Relaxed structures from a DFT study of SiPh(OMe)3 adsorbed on TiN(111), with a full layer of O in the places of the next N

They can include metastable forms and reference structures, such as a clean host or a free molecule. Learned potentials proposed many of the starting structures, and made any amorphous part.

A slab (C9H14N57O41SiTi76), relaxed in rev-vdW-DF2 with the first 76 atoms held:
198
Lattice="13.0385 0 0 -6.5193 11.2917 0 0 0 33.0462" pbc="T T F"
O 1.715 0.198 5.007
O 6.863 0.792 5.007
O 12.009 1.387 5.007
O 4.118 1.981 5.007
O 9.264 2.576 5.007
O 1.373 3.169 5.007
O 6.519 3.764 5.007
O -1.373 4.358 5.007
O 3.774 4.953 5.007
O 8.921 5.547 5.007
O 1.029 6.142 5.007
O 6.177 6.735 5.007
O -1.715 7.329 5.007
O 3.431 7.924 5.007
O -4.46 8.518 5.007
O 0.686 9.113 5.007
O 5.833 9.707 5.007
O -2.059 10.301 5.007
O 3.088 10.895 5.007
Ti 3.431 0.397 5.958
Ti 8.578 0.99 5.958
Ti 0.686 1.585 5.958
Ti 5.833 2.179 5.958
Ti 10.979 2.773 5.958
Ti 3.088 3.368 5.958
Ti 8.234 3.962 5.958
Ti 0.344 4.556 5.958
Ti 5.49 5.15 5.958
Ti -2.401 5.745 5.958
Ti 2.745 6.339 5.958
Ti 7.892 6.934 5.958
Ti 0 7.527 5.958
Ti 5.147 8.122 5.958
Ti -2.745 8.716 5.958
Ti 2.401 9.311 5.958
Ti -5.49 9.905 5.958
Ti -0.344 10.5 5.958
Ti 4.804 11.094 5.958
N 0 0 7.18
N 5.147 0.595 7.18
N 10.293 1.189 7.18
N 2.401 1.782 7.18
N 7.549 2.377 7.18
N -0.344 2.971 7.18
N 4.804 3.566 7.18
N 9.951 4.16 7.18
N 2.059 4.755 7.18
N 7.205 5.348 7.18
N -0.686 5.943 7.18
N 4.46 6.537 7.18
N -3.431 7.132 7.18
N 1.715 7.726 7.18
N 6.863 8.321 7.18
N -1.029 8.915 7.18
N 4.118 9.508 7.18
N -3.774 10.103 7.18
N 1.373 10.697 7.18
Ti 1.715 0.198 8.401
Ti 6.863 0.792 8.401
Ti 12.009 1.387 8.401
Ti 4.118 1.981 8.401
Ti 9.264 2.576 8.401
Ti 1.373 3.169 8.401
Ti 6.519 3.764 8.401
Ti -1.373 4.358 8.401
Ti 3.774 4.953 8.401
Ti 8.921 5.547 8.401
Ti 1.029 6.142 8.401
Ti 6.177 6.735 8.401
Ti -1.715 7.329 8.401
Ti 3.431 7.924 8.401
Ti -4.46 8.518 8.401
Ti 0.686 9.113 8.401
Ti 5.833 9.707 8.401
Ti -2.059 10.301 8.401
Ti 3.088 10.895 8.401
N 3.423 0.399 9.623
N 8.559 0.988 9.611
N 0.686 1.584 9.62
N 5.832 2.18 9.621
N 10.987 2.773 9.622
N 3.084 3.359 9.624
N 8.238 3.961 9.624
N 0.344 4.547 9.62
N 5.487 5.146 9.625
N -2.402 5.743 9.62
N 2.753 6.357 9.61
N 7.889 6.938 9.625
N -0.001 7.523 9.624
N 5.149 8.123 9.621
N -2.733 8.702 9.611
N 2.409 9.312 9.625
N -5.493 9.911 9.625
N -0.347 10.504 9.626
N 4.812 11.099 9.621
Ti 5.119 0.603 10.84
Ti 10.254 1.185 10.795
Ti 7.54 2.376 10.836
Ti 4.789 3.554 10.847
Ti 9.962 4.156 10.841
Ti 2.076 4.791 10.794
Ti 7.206 5.348 10.818
Ti -0.68 5.918 10.831
Ti 4.465 6.546 10.835
Ti -3.425 7.124 10.833
Ti 1.712 7.731 10.833
Ti 6.859 8.336 10.849
Ti -1.022 8.913 10.833
Ti 4.14 9.528 10.839
Ti -3.749 10.066 10.797
Ti 1.37 10.692 10.831
Ti 0.016 0.037 10.884
Ti 2.362 1.776 10.882
Ti -0.318 2.939 10.883
N 1.749 0.151 12.024
N 11.959 1.381 12.023
N 1.393 3.216 12.022
N 6.853 0.791 12.077
N 4.119 1.978 12.071
N 9.261 2.567 12.066
N 6.516 3.763 12.078
N -1.372 4.358 12.062
N 3.768 4.957 12.068
N 8.919 5.544 12.075
N 1.038 6.143 12.066
N 6.177 6.736 12.078
N -1.711 7.325 12.074
N 3.437 7.93 12.077
N -4.451 8.521 12.072
N 0.687 9.113 12.079
N 5.835 9.705 12.071
N -2.064 10.292 12.072
N 3.084 10.903 12.068
Ti 3.391 0.395 13.239
Ti 10.995 2.741 13.22
Ti 3.043 3.354 13.223
Ti 0.37 4.535 13.218
Ti -5.478 9.943 13.239
Ti 4.83 11.132 13.221
Ti 8.613 0.994 13.337
Ti 8.247 3.963 13.319
Ti 5.49 5.14 13.315
Ti -2.382 5.721 13.324
Ti 2.741 6.306 13.335
Ti 7.887 6.935 13.316
Ti -0.006 7.517 13.321
Ti -2.77 8.741 13.35
Ti 2.416 9.304 13.319
Ti -0.34 10.507 13.32
Ti 5.803 2.174 13.354
Ti 5.16 8.149 13.351
O 5.141 0.592 14.256
O 10.302 1.194 14.268
O 7.543 2.371 14.255
O 4.794 3.564 14.26
O 9.958 4.157 14.253
O 2.051 4.748 14.265
O 7.206 5.346 14.262
O -0.685 5.934 14.256
O 4.458 6.542 14.259
O -3.421 7.126 14.261
O 1.718 7.721 14.257
O 6.866 8.323 14.256
O -1.033 8.91 14.258
O 4.121 9.517 14.261
O -3.779 10.108 14.274
O 1.376 10.701 14.26
O 0.019 0.025 14.381
O 2.374 1.771 14.384
O -0.334 2.959 14.381
Ti 0.671 1.607 15.033
H -1.151 4.247 16.239
H 3.352 3.152 16.437
H 4.972 10.761 16.432
H 2.22 4.509 16.741
H -2.658 6.139 16.684
H 10.519 0.94 16.753
O 1.403 2.587 16.846
O -0.443 1.167 16.853
C 11.4 0.363 17.059
C 2.517 3.501 17.055
C -1.421 4.475 17.271
C -2.275 5.549 17.518
Si 0.173 2.286 17.946
H 11.341 0.082 18.12
H 2.795 3.484 18.118
C -0.92 3.7 18.335
H 2.49 0.622 18.735
C -2.634 5.857 18.831
H -5.457 10.847 18.907
H -3.306 6.695 19.024
C 1.577 0.435 19.32
O 0.712 1.584 19.309
C -1.289 4.025 19.654
C -2.143 5.098 19.896
H 1.85 0.239 20.363
H -0.906 3.434 20.488
H -2.428 5.345 20.92

A slab (C9H14N57O41SiTi76), relaxed in vdW-DF2 with the first 76 atoms held:
198
Lattice="13.3432 0 0 -6.6716 11.5556 0 0 0 33.8184" pbc="T T F"
O 1.756 0.203 5.124
O 7.023 0.811 5.124
O 12.289 1.419 5.124
O 4.214 2.027 5.124
O 9.48 2.636 5.124
O 1.405 3.243 5.124
O 6.671 3.852 5.124
O -1.405 4.46 5.124
O 3.862 5.069 5.124
O 9.13 5.676 5.124
O 1.054 6.285 5.124
O 6.321 6.893 5.124
O -1.756 7.5 5.124
O 3.511 8.109 5.124
O -4.564 8.717 5.124
O 0.702 9.326 5.124
O 5.97 9.933 5.124
O -2.107 10.542 5.124
O 3.16 11.15 5.124
Ti 3.511 0.406 6.098
Ti 8.778 1.014 6.098
Ti 0.702 1.622 6.098
Ti 5.97 2.23 6.098
Ti 11.236 2.838 6.098
Ti 3.16 3.446 6.098
Ti 8.427 4.055 6.098
Ti 0.351 4.663 6.098
Ti 5.618 5.271 6.098
Ti -2.457 5.879 6.098
Ti 2.809 6.487 6.098
Ti 8.076 7.096 6.098
Ti 0 7.703 6.098
Ti 5.267 8.312 6.098
Ti -2.809 8.92 6.098
Ti 2.458 9.529 6.098
Ti -5.618 10.136 6.098
Ti -0.352 10.745 6.098
Ti 4.916 11.353 6.098
N 0 0 7.348
N 5.268 0.609 7.348
N 10.534 1.216 7.348
N 2.458 1.824 7.348
N 7.725 2.433 7.348
N -0.352 3.041 7.348
N 4.916 3.649 7.348
N 10.183 4.257 7.348
N 2.107 4.866 7.348
N 7.373 5.473 7.348
N -0.702 6.082 7.348
N 4.564 6.69 7.348
N -3.511 7.299 7.348
N 1.756 7.906 7.348
N 7.023 8.515 7.348
N -1.054 9.123 7.348
N 4.214 9.73 7.348
N -3.862 10.339 7.348
N 1.405 10.947 7.348
Ti 1.756 0.203 8.597
Ti 7.023 0.811 8.597
Ti 12.289 1.419 8.597
Ti 4.214 2.027 8.597
Ti 9.48 2.636 8.597
Ti 1.405 3.243 8.597
Ti 6.671 3.852 8.597
Ti -1.405 4.46 8.597
Ti 3.862 5.069 8.597
Ti 9.13 5.676 8.597
Ti 1.054 6.285 8.597
Ti 6.321 6.893 8.597
Ti -1.756 7.5 8.597
Ti 3.511 8.109 8.597
Ti -4.564 8.717 8.597
Ti 0.702 9.326 8.597
Ti 5.97 9.933 8.597
Ti -2.107 10.542 8.597
Ti 3.16 11.15 8.597
N 3.502 0.407 9.848
N 8.757 1.011 9.836
N 0.701 1.622 9.842
N 5.967 2.232 9.846
N 11.242 2.839 9.847
N 3.157 3.439 9.848
N 0.354 4.653 9.845
N -2.458 5.877 9.845
N 2.817 6.508 9.836
N -0.002 7.695 9.85
N 5.269 8.314 9.846
N -2.796 8.903 9.836
N -5.622 10.141 9.85
N 4.924 11.359 9.846
N 8.432 4.051 9.851
N 5.613 5.267 9.852
N 8.075 7.103 9.852
N 2.467 9.531 9.851
N -0.358 10.75 9.853
Ti 10.483 1.214 11.042
Ti 2.131 4.911 11.044
Ti -3.832 10.293 11.048
Ti 0.023 0.053 11.149
Ti 5.228 0.625 11.09
Ti 2.401 1.813 11.147
Ti 7.705 2.43 11.095
Ti 4.896 3.635 11.105
Ti 10.197 4.255 11.1
Ti 7.376 5.474 11.053
Ti -0.694 6.043 11.082
Ti 4.573 6.709 11.092
Ti -3.501 7.287 11.089
Ti 1.746 7.92 11.089
Ti 7.014 8.534 11.105
Ti -1.042 9.12 11.09
Ti 4.246 9.757 11.091
Ti 1.398 10.938 11.084
Ti -0.317 2.997 11.152
N 1.798 0.143 12.291
N 12.222 1.412 12.29
N 9.477 2.622 12.348
N 1.433 3.305 12.29
N -1.404 4.461 12.345
N 3.851 5.076 12.349
N 1.065 6.283 12.347
N -1.748 7.489 12.35
N 3.154 11.163 12.348
N 7.006 0.81 12.352
N 4.216 2.024 12.354
N 6.667 3.854 12.355
N 9.126 5.671 12.352
N 6.323 6.894 12.355
N 3.521 8.121 12.353
N -4.549 8.723 12.353
N 0.703 9.325 12.358
N 5.97 9.93 12.354
N -2.118 10.529 12.352
Ti 3.459 0.417 13.54
Ti 11.268 2.807 13.524
Ti 3.105 3.415 13.524
Ti 0.371 4.628 13.527
Ti -5.618 10.191 13.539
Ti 4.958 11.396 13.523
Ti 8.444 4.066 13.629
Ti 5.625 5.252 13.613
Ti 8.064 7.091 13.615
Ti -0.006 7.697 13.629
Ti 2.463 9.517 13.621
Ti -0.339 10.747 13.61
Ti 8.837 1.016 13.686
Ti 5.935 2.212 13.722
Ti -2.428 5.856 13.667
Ti 2.796 6.431 13.682
Ti 5.274 8.345 13.718
Ti -2.847 8.961 13.718
O 5.263 0.611 14.568
O 10.539 1.222 14.587
O 7.715 2.423 14.565
O 4.914 3.641 14.569
O 10.189 4.262 14.564
O 2.103 4.861 14.584
O 7.374 5.471 14.569
O -0.705 6.073 14.569
O 4.561 6.701 14.569
O -3.497 7.297 14.57
O 1.764 7.897 14.564
O 7.018 8.514 14.564
O -1.069 9.114 14.566
O 4.22 9.735 14.573
O -3.866 10.34 14.593
O 1.411 10.96 14.567
O 0.027 0.04 14.7
O 2.411 1.808 14.704
O -0.33 3.01 14.706
Ti 0.688 1.64 15.385
H -1.282 4.22 16.674
H 5.128 11.023 16.846
H 3.383 3.204 16.856
H 10.816 0.934 17.096
H 2.244 4.554 17.098
O -0.447 1.188 17.25
O 1.424 2.625 17.248
H -2.772 6.108 17.161
C 11.676 0.367 17.443
C 2.549 3.571 17.448
C -1.49 4.469 17.707
C -2.339 5.545 17.979
Si 0.187 2.302 18.353
H 11.59 0.12 18.501
H 2.804 3.586 18.507
C -0.915 3.72 18.76
H 2.555 0.658 19.216
C -2.623 5.886 19.306
H -5.527 11.128 19.306
H -3.282 6.719 19.518
O 0.735 1.596 19.722
C 1.631 0.441 19.753
C -1.212 4.078 20.093
C -2.061 5.155 20.361
H 1.852 0.241 20.799
H -0.781 3.517 20.913
H -2.283 5.423 21.386
